Relaxed structures: P63/mmc Al5C3N(0001) on Cmce P(010)

6 cells of Al5C3N(0001) on 4 of P(010), with [11-20] along [100]; the film is strained by +3.9% and −1.1% in the plane and −0.5% along its normal. The learned potential PET-MAD placed the film on the substrate, for up to three pairs of terminations. DFT then relaxed up to 6 Å on each side of the interface, with the rest of the substrate held and the rest of the film rigid, and the same atoms of each slab alone.

The interface (60 Al, 36 C, 12 N and 80 P atoms), relaxed in r2SCAN+rVV10:
188
Lattice="3.2871 0 0 0 17.9347 0 0 0 60.48" pbc="T T F"
P 3.279 0.436 7.682
P 1.636 1.893 7.688
P 3.279 4.92 7.682
P 1.636 6.376 7.688
P 3.279 9.404 7.682
P 1.636 10.86 7.688
P 3.279 13.887 7.682
P 1.636 15.344 7.688
P 1.636 2.674 9.778
P 3.278 4.137 9.774
P 1.636 7.158 9.778
P 3.278 8.621 9.774
P 1.636 11.642 9.778
P 3.278 13.105 9.774
P 1.636 16.125 9.778
P 3.278 17.588 9.774
P 1.644 0.387 12.994
P 0 1.855 12.994
P 1.644 4.871 12.994
P 0 6.339 12.994
P 1.644 9.354 12.994
P 0 10.822 12.994
P 1.644 13.838 12.994
P 0 15.306 12.994
P 0 2.629 15.105
P 1.644 4.097 15.105
P 0 7.112 15.105
P 1.644 8.58 15.105
P 0 11.596 15.105
P 1.644 13.064 15.105
P 0 16.08 15.105
P 1.644 17.548 15.105
P 0 0.387 18.323
P 1.644 1.855 18.323
P 0 4.871 18.323
P 1.644 6.339 18.323
P 0 9.354 18.323
P 1.644 10.822 18.323
P 0 13.838 18.323
P 1.644 15.306 18.323
P 1.644 2.629 20.434
P 0 4.097 20.434
P 1.644 7.112 20.434
P 0 8.58 20.434
P 1.644 11.596 20.434
P 0 13.064 20.434
P 1.644 16.08 20.434
P 0 17.548 20.434
P 1.644 0.387 23.653
P 0 1.855 23.653
P 1.644 4.871 23.653
P 0 6.339 23.653
P 1.644 9.354 23.653
P 0 10.822 23.653
P 1.644 13.838 23.653
P 0 15.306 23.653
P 0 2.629 25.764
P 1.644 4.097 25.764
P 0 7.112 25.764
P 1.644 8.58 25.764
P 0 11.596 25.764
P 1.644 13.064 25.764
P 0 16.08 25.764
P 1.644 17.548 25.764
P 0.006 0.425 28.782
P 1.649 15.266 28.803
P 1.649 1.903 28.932
P 0.005 13.79 28.86
P 1.647 10.795 28.981
P 0.004 9.316 29.09
P 0.004 4.86 29.34
P 1.648 6.324 29.368
P 1.649 16.073 30.895
P 0.006 17.54 30.872
P 0.005 13.131 31.013
P 1.649 11.651 31.067
P 1.649 2.34 31.152
P 0.004 8.779 31.285
P 0.006 3.817 31.352
P 1.647 7.293 31.426
Al 1.64 0.975 34.092
Al 3.284 3.983 34.078
Al 1.641 6.918 34.08
Al 3.284 9.922 34.06
Al 1.64 12.921 34.137
Al 3.283 15.901 34.133
C 1.641 2.935 34.342
C 1.641 8.895 34.332
C 3.284 11.88 34.338
C 3.284 17.872 34.326
C 3.284 5.918 34.373
C 1.64 14.876 34.359
Al 1.64 2.969 36.277
Al 3.284 5.954 36.29
Al 1.64 8.918 36.27
Al 3.284 11.896 36.279
Al 1.64 14.906 36.292
Al 3.283 17.907 36.271
C 1.64 0.922 37.271
C 3.284 3.909 37.287
C 1.64 6.906 37.291
C 3.284 9.885 37.273
C 1.64 12.866 37.277
C 3.283 15.866 37.28
Al 3.284 1.883 38.265
Al 1.64 4.868 38.27
Al 3.284 7.858 38.271
Al 1.64 10.838 38.267
Al 3.283 13.821 38.267
Al 1.64 16.824 38.267
C 3.284 1.897 40.184
C 1.64 4.886 40.184
C 3.284 7.875 40.184
C 1.64 10.864 40.184
C 3.284 13.854 40.184
C 1.64 16.843 40.184
Al 1.64 0.864 40.466
Al 3.283 3.853 40.466
Al 1.64 6.842 40.466
Al 3.283 9.831 40.466
Al 1.64 12.82 40.466
Al 3.283 15.809 40.466
N 1.64 0.867 42.441
Al 3.283 1.895 42.441
N 3.284 3.856 42.441
Al 1.639 4.884 42.441
N 1.64 6.845 42.441
Al 3.283 7.873 42.441
N 3.284 9.834 42.441
Al 1.639 10.863 42.441
N 1.64 12.823 42.441
Al 3.283 13.852 42.441
N 3.284 15.812 42.441
Al 1.639 16.841 42.441
Al 1.639 0.865 44.415
Al 3.283 3.854 44.415
Al 1.639 6.843 44.415
Al 3.283 9.832 44.415
Al 1.639 12.821 44.415
Al 3.283 15.81 44.415
C 3.283 1.898 44.699
C 1.639 4.887 44.699
C 3.283 7.876 44.699
C 1.639 10.865 44.699
C 3.283 13.854 44.699
C 1.639 16.843 44.699
Al 3.282 1.874 46.616
Al 1.639 4.863 46.616
Al 3.282 7.852 46.616
Al 1.639 10.841 46.616
Al 3.282 13.83 46.616
Al 1.639 16.819 46.616
C 1.64 0.905 47.605
C 3.283 3.894 47.605
C 1.64 6.884 47.605
C 3.283 9.873 47.605
C 1.64 12.862 47.605
C 3.283 15.851 47.605
Al 1.641 2.937 48.593
Al 3.284 5.926 48.593
Al 1.641 8.915 48.593
Al 3.284 11.904 48.593
Al 1.641 14.893 48.593
Al 3.284 17.882 48.593
C 1.64 2.918 50.503
C 3.284 5.907 50.503
C 1.64 8.896 50.503
C 3.284 11.885 50.503
C 1.64 14.874 50.503
C 3.284 17.863 50.503
Al 1.641 0.964 50.816
Al 3.285 3.953 50.816
Al 1.641 6.942 50.816
Al 3.285 9.931 50.816
Al 1.641 12.921 50.816
Al 3.285 15.91 50.816
Al 1.639 2.929 52.69
Al 3.282 5.918 52.69
Al 1.639 8.907 52.69
Al 3.282 11.896 52.69
Al 1.639 14.885 52.69
Al 3.282 17.875 52.69
N 1.639 0.961 52.83
N 3.282 3.95 52.83
N 1.639 6.939 52.83
N 3.282 9.928 52.83
N 1.639 12.917 52.83
N 3.282 15.906 52.83

The strained slab of P63/mmc Al5C3N(0001) alone (60 Al, 36 C and 12 N atoms), relaxed in r2SCAN+rVV10:
108
Lattice="3.2871 0 0 0 17.9347 0 0 0 32" pbc="T T F"
Al 1.638 0.966 6.656
Al 3.282 3.955 6.656
Al 1.638 6.944 6.656
Al 3.282 9.933 6.656
Al 1.638 12.922 6.656
Al 3.282 15.911 6.656
C 1.638 2.925 6.865
C 3.282 5.914 6.865
C 1.638 8.904 6.865
C 3.282 11.893 6.865
C 1.638 14.882 6.865
C 3.282 17.871 6.865
Al 1.638 2.951 8.802
Al 3.282 5.941 8.803
Al 1.638 8.929 8.803
Al 3.282 11.919 8.803
Al 1.638 14.908 8.803
Al 3.282 17.897 8.802
C 1.638 0.919 9.801
C 3.282 3.908 9.801
C 1.638 6.897 9.802
C 3.282 9.887 9.801
C 1.638 12.876 9.802
C 3.282 15.865 9.801
Al 3.282 1.874 10.791
Al 1.638 4.863 10.791
Al 3.282 7.853 10.791
Al 1.638 10.842 10.791
Al 3.282 13.831 10.791
Al 1.638 16.82 10.791
C 3.282 1.896 12.707
C 1.639 4.885 12.707
C 3.282 7.874 12.707
C 1.639 10.863 12.707
C 3.282 13.852 12.707
C 1.639 16.841 12.707
Al 1.638 0.862 12.989
Al 3.282 3.851 12.989
Al 1.638 6.84 12.989
Al 3.282 9.829 12.989
Al 1.638 12.819 12.989
Al 3.282 15.808 12.989
N 1.638 0.865 14.964
Al 3.281 1.894 14.964
N 3.282 3.854 14.964
Al 1.638 4.883 14.964
N 1.638 6.843 14.964
Al 3.281 7.872 14.964
N 3.282 9.832 14.964
Al 1.638 10.861 14.964
N 1.638 12.821 14.964
Al 3.281 13.85 14.964
N 3.282 15.81 14.964
Al 1.638 16.839 14.964
Al 1.637 0.863 16.938
Al 3.281 3.852 16.938
Al 1.637 6.841 16.938
Al 3.281 9.83 16.938
Al 1.637 12.819 16.938
Al 3.281 15.808 16.938
C 3.281 1.896 17.222
C 1.638 4.885 17.222
C 3.281 7.875 17.222
C 1.638 10.864 17.222
C 3.281 13.853 17.222
C 1.638 16.842 17.222
Al 3.281 1.872 19.139
Al 1.637 4.861 19.139
Al 3.281 7.85 19.139
Al 1.637 10.839 19.139
Al 3.281 13.829 19.139
Al 1.637 16.818 19.139
C 1.638 0.904 20.128
C 3.282 3.893 20.128
C 1.638 6.882 20.128
C 3.282 9.871 20.128
C 1.638 12.86 20.128
C 3.282 15.849 20.128
Al 1.639 2.935 21.116
Al 3.283 5.924 21.116
Al 1.639 8.913 21.116
Al 3.283 11.902 21.116
Al 1.639 14.891 21.116
Al 3.283 17.88 21.116
C 1.639 2.916 23.026
C 3.282 5.905 23.026
C 1.639 8.894 23.026
C 3.282 11.883 23.026
C 1.639 14.873 23.026
C 3.282 17.862 23.026
Al 1.64 0.962 23.339
Al 3.283 3.951 23.339
Al 1.64 6.941 23.339
Al 3.283 9.93 23.339
Al 1.64 12.919 23.339
Al 3.283 15.908 23.339
Al 1.637 2.927 25.213
Al 3.28 5.916 25.213
Al 1.637 8.905 25.213
Al 3.28 11.895 25.213
Al 1.637 14.884 25.213
Al 3.28 17.873 25.213
N 1.637 0.959 25.353
N 3.28 3.948 25.353
N 1.637 6.937 25.353
N 3.28 9.927 25.353
N 1.637 12.916 25.353
N 3.28 15.905 25.353

The interface (60 Al, 36 C, 12 N and 80 P atoms), relaxed in r2SCAN+rVV10:
188
Lattice="3.2871 0 0 0 17.9347 0 0 0 60.48" pbc="T T F"
P 3.279 0.436 7.653
P 1.636 1.893 7.659
P 3.279 4.92 7.653
P 1.636 6.376 7.659
P 3.279 9.404 7.653
P 1.636 10.86 7.659
P 3.279 13.887 7.653
P 1.636 15.344 7.659
P 1.636 2.674 9.75
P 3.278 4.137 9.745
P 1.636 7.158 9.75
P 3.278 8.621 9.745
P 1.636 11.642 9.75
P 3.278 13.105 9.745
P 1.636 16.125 9.75
P 3.278 17.588 9.745
P 1.644 0.387 12.965
P 0 1.855 12.965
P 1.644 4.871 12.965
P 0 6.339 12.965
P 1.644 9.354 12.965
P 0 10.822 12.965
P 1.644 13.838 12.965
P 0 15.306 12.965
P 0 2.629 15.076
P 1.644 4.097 15.076
P 0 7.112 15.076
P 1.644 8.58 15.076
P 0 11.596 15.076
P 1.644 13.064 15.076
P 0 16.08 15.076
P 1.644 17.548 15.076
P 0 0.387 18.294
P 1.644 1.855 18.294
P 0 4.871 18.294
P 1.644 6.339 18.294
P 0 9.354 18.294
P 1.644 10.822 18.294
P 0 13.838 18.294
P 1.644 15.306 18.294
P 1.644 2.629 20.405
P 0 4.097 20.405
P 1.644 7.112 20.405
P 0 8.58 20.405
P 1.644 11.596 20.405
P 0 13.064 20.405
P 1.644 16.08 20.405
P 0 17.548 20.405
P 1.644 0.387 23.624
P 0 1.855 23.624
P 1.644 4.871 23.624
P 0 6.339 23.624
P 1.644 9.354 23.624
P 0 10.822 23.624
P 1.644 13.838 23.624
P 0 15.306 23.624
P 0 2.629 25.735
P 1.644 4.097 25.735
P 0 7.112 25.735
P 1.644 8.58 25.735
P 0 11.596 25.735
P 1.644 13.064 25.735
P 0 16.08 25.735
P 1.644 17.548 25.735
P 1.645 6.151 28.799
P 0.002 9.228 28.767
P 1.647 1.671 28.942
P 0.002 4.675 28.857
P 1.645 10.711 28.854
P 0.003 0.192 29.019
P 0.004 13.68 29.19
P 1.647 15.145 29.22
P 1.647 6.971 30.887
P 0.003 8.438 30.864
P 1.647 2.508 31.033
P 0.003 3.986 30.997
P 1.648 11.224 31.045
P 0.004 12.697 31.222
P 0.001 17.52 31.189
P 1.644 16.036 31.297
N 3.28 2.725 34.186
N 1.636 5.708 34.2
N 3.28 8.697 34.185
N 1.637 11.694 34.183
N 3.281 14.684 34.198
N 1.637 17.67 34.183
Al 3.281 0.76 34.294
Al 1.637 3.751 34.328
Al 3.28 6.728 34.327
Al 1.637 9.727 34.314
Al 3.281 12.732 34.286
Al 1.637 15.695 34.277
Al 3.28 2.717 36.193
Al 1.637 5.712 36.2
Al 3.28 8.704 36.192
Al 1.637 11.702 36.185
Al 3.281 14.688 36.183
Al 1.637 17.664 36.182
C 3.281 0.767 36.486
C 1.637 3.756 36.495
C 3.28 6.75 36.497
C 1.637 9.742 36.487
C 3.28 12.731 36.489
C 1.637 15.718 36.492
Al 3.28 0.74 38.4
Al 1.637 3.733 38.407
Al 3.28 6.729 38.408
Al 1.637 9.722 38.402
Al 3.28 12.708 38.4
Al 1.637 15.691 38.4
C 3.28 2.788 39.398
C 1.637 5.777 39.398
C 3.28 8.766 39.398
C 1.637 11.756 39.398
C 3.28 14.745 39.398
C 1.637 17.734 39.398
Al 1.637 1.82 40.387
Al 3.281 4.809 40.387
Al 1.637 7.798 40.387
Al 3.281 10.787 40.387
Al 1.637 13.777 40.387
Al 3.281 16.766 40.387
C 1.635 1.796 42.304
C 3.279 4.785 42.304
C 1.635 7.774 42.304
C 3.279 10.763 42.304
C 1.635 13.752 42.304
C 3.279 16.741 42.304
Al 3.28 2.829 42.588
Al 1.637 5.818 42.588
Al 3.28 8.807 42.588
Al 1.637 11.797 42.588
Al 3.28 14.786 42.588
Al 1.637 17.775 42.588
Al 1.637 1.798 44.564
N 3.279 2.827 44.563
Al 3.28 4.787 44.564
N 1.636 5.816 44.563
Al 1.637 7.777 44.564
N 3.279 8.806 44.563
Al 3.28 10.766 44.564
N 1.636 11.795 44.563
Al 1.637 13.755 44.564
N 3.279 14.784 44.563
Al 3.28 16.744 44.564
N 1.636 17.773 44.563
Al 3.281 2.829 46.54
Al 1.637 5.818 46.54
Al 3.281 8.807 46.54
Al 1.637 11.796 46.54
Al 3.281 14.785 46.54
Al 1.637 17.774 46.54
C 1.637 1.795 46.822
C 3.28 4.784 46.822
C 1.637 7.773 46.822
C 3.28 10.762 46.822
C 1.637 13.751 46.822
C 3.28 16.74 46.822
Al 1.637 1.807 48.736
Al 3.281 4.796 48.736
Al 1.637 7.785 48.736
Al 3.281 10.774 48.736
Al 1.637 13.764 48.736
Al 3.281 16.753 48.736
C 3.28 2.768 49.716
C 1.636 5.757 49.716
C 3.28 8.746 49.716
C 1.636 11.735 49.716
C 3.28 14.725 49.716
C 1.636 17.714 49.716
Al 3.281 0.739 50.717
Al 1.637 3.728 50.717
Al 3.281 6.717 50.717
Al 1.637 9.706 50.717
Al 3.281 12.695 50.717
Al 1.637 15.684 50.717
C 3.278 0.756 52.66
C 1.634 3.745 52.66
C 3.278 6.734 52.66
C 1.634 9.723 52.66
C 3.278 12.712 52.66
C 1.634 15.702 52.66
Al 3.278 2.715 52.879
Al 1.634 5.704 52.879
Al 3.278 8.693 52.879
Al 1.634 11.682 52.879
Al 3.278 14.671 52.879
Al 1.634 17.66 52.879

The strained slab of P63/mmc Al5C3N(0001) alone (60 Al, 36 C and 12 N atoms), relaxed in r2SCAN+rVV10:
108
Lattice="3.2871 0 0 0 17.9347 0 0 0 32" pbc="T T F"
N 3.278 2.721 6.651
N 1.635 5.71 6.651
N 3.278 8.699 6.651
N 1.635 11.688 6.651
N 3.279 14.677 6.651
N 1.635 17.666 6.651
Al 3.278 0.756 6.789
Al 1.635 3.745 6.789
Al 3.278 6.734 6.789
Al 1.635 9.723 6.789
Al 3.279 12.712 6.789
Al 1.635 15.701 6.789
Al 3.279 2.722 8.658
Al 1.635 5.711 8.658
Al 3.278 8.7 8.658
Al 1.635 11.689 8.658
Al 3.279 14.678 8.658
Al 1.635 17.667 8.658
C 3.278 0.767 8.963
C 1.635 3.756 8.963
C 3.278 6.745 8.963
C 1.635 9.735 8.963
C 3.279 12.724 8.963
C 1.635 15.713 8.963
Al 3.278 0.745 10.876
Al 1.634 3.734 10.876
Al 3.278 6.723 10.876
Al 1.634 9.713 10.876
Al 3.278 12.702 10.876
Al 1.634 15.691 10.876
C 3.278 2.785 11.871
C 1.634 5.774 11.871
C 3.278 8.763 11.871
C 1.634 11.752 11.871
C 3.278 14.741 11.871
C 1.634 17.73 11.871
Al 1.635 1.817 12.86
Al 3.278 4.806 12.86
Al 1.635 7.795 12.86
Al 3.278 10.784 12.86
Al 1.635 13.773 12.86
Al 3.278 16.762 12.86
C 1.633 1.792 14.777
C 3.276 4.781 14.777
C 1.633 7.77 14.777
C 3.276 10.76 14.777
C 1.633 13.749 14.777
C 3.276 16.738 14.777
Al 3.277 2.826 15.061
Al 1.634 5.815 15.061
Al 3.277 8.804 15.061
Al 1.634 11.793 15.061
Al 3.277 14.782 15.061
Al 1.634 17.771 15.061
Al 1.634 1.795 17.037
N 3.277 2.824 17.036
Al 3.278 4.784 17.037
N 1.633 5.813 17.036
Al 1.634 7.773 17.037
N 3.277 8.802 17.036
Al 3.278 10.762 17.037
N 1.633 11.791 17.036
Al 1.634 13.751 17.037
N 3.277 14.78 17.036
Al 3.278 16.741 17.037
N 1.633 17.769 17.036
Al 3.278 2.825 19.012
Al 1.635 5.814 19.012
Al 3.278 8.803 19.012
Al 1.635 11.792 19.012
Al 3.278 14.781 19.012
Al 1.635 17.771 19.012
C 1.634 1.791 19.295
C 3.278 4.781 19.295
C 1.634 7.77 19.295
C 3.278 10.759 19.295
C 1.634 13.748 19.295
C 3.278 16.737 19.295
Al 1.635 1.804 21.209
Al 3.278 4.793 21.209
Al 1.635 7.782 21.209
Al 3.278 10.771 21.209
Al 1.635 13.76 21.209
Al 3.278 16.749 21.209
C 3.277 2.765 22.189
C 1.633 5.754 22.189
C 3.277 8.743 22.189
C 1.633 11.732 22.189
C 3.277 14.721 22.189
C 1.633 17.71 22.189
Al 3.279 0.736 23.189
Al 1.635 3.725 23.189
Al 3.279 6.714 23.189
Al 1.635 9.703 23.189
Al 3.279 12.692 23.189
Al 1.635 15.681 23.189
C 3.275 0.753 25.132
C 1.631 3.742 25.132
C 3.275 6.731 25.132
C 1.631 9.72 25.132
C 3.275 12.709 25.132
C 1.631 15.698 25.132
Al 3.275 2.711 25.352
Al 1.632 5.7 25.352
Al 3.275 8.69 25.352
Al 1.632 11.679 25.352
Al 3.275 14.668 25.352
Al 1.632 17.657 25.352
